Li2ReBr6 (R-3)

This crystal was built from Li2OsCl6 (R-3; itself a constructed crystal) by replacing Os by Re, then replacing Cl by Br.

Our DFT code relaxed the cell in r2SCAN+rVV10, with our DFT code's soft PAW datasets, plane waves to 500 eV, Gaussian smearing of 0.02 eV. That geometry also served for the hybrid HSE06 (our DFT code).

Computing times, on virtual CPUs of a shared AMD EPYC server
Method | k-points | One run
r2SCAN+rVV10 (our DFT code) | 5×5×5 | 43 s on 2 CPUs
r2SCAN (Quantum ESPRESSO) | 5×5×5 | not given
HSE06 (our DFT code) | 3×3×3 | 74 s on 1 CPU
DD-r2SCANH (our DFT code) | 3×3×3 | 77 s on 2 CPUs
One run is the wall time to compute the 9-atom cell from scratch, at fixed geometry with those k-points, plus any analysis of its bands, orbitals and charges, which differs between methods. One run of DD-r2SCANH (our DFT code) leaves out the run for its permittivity.

Spin-orbit coupling is left out of the properties listed below, though the crystal holds Re. The formation energy's elemental references include the Br2 molecule. Bulk Li2ReBr6 was computed with parallel spins. At its relaxed geometry under rVV10, the lower of two antiparallel starts ends about 20 meV per magnetic atom lower, so the moment, gap and stability given are not the ground state's.

The crystal is trigonal (R-3). Its primitive cell in POSCAR format:
Li2ReBr6
1.0
3.2767 1.8918 6.1289
-3.2767 1.8918 6.1289
0 -3.7836 6.1289
Li Br Re
2 6 1
Direct
0.668 0.668 0.668
0.332 0.332 0.332
0.2352 0.6087 0.9165
0.7648 0.3913 0.0835
0.6087 0.9165 0.2352
0.3913 0.0835 0.7648
0.9165 0.2352 0.6087
0.0835 0.7648 0.3913
0 0 0

At 0 K, r2SCAN+rVV10 finds no imaginary vibration at the zone centre.

Band gap (eV): r2SCAN+rVV10 gives 1.60, HSE06 gives 2.56
Formation energy (eV/atom): r2SCAN+rVV10 gives −1.235
Spin moment per atom (μB): r2SCAN+rVV10 gives 0.33, HSE06 gives 0.33
Volume per atom (Å³): r2SCAN+rVV10 gives 25.33

In r2SCAN+rVV10 the valence edge is mainly Br p and Re d; the conduction edge is mainly Re d. BEEF-vdW in the program VASP disagrees on the volume per atom, giving 28.11 Å³. The hybrid DD-r2SCANH in our DFT code disagrees on the band gap, giving 3.53 eV.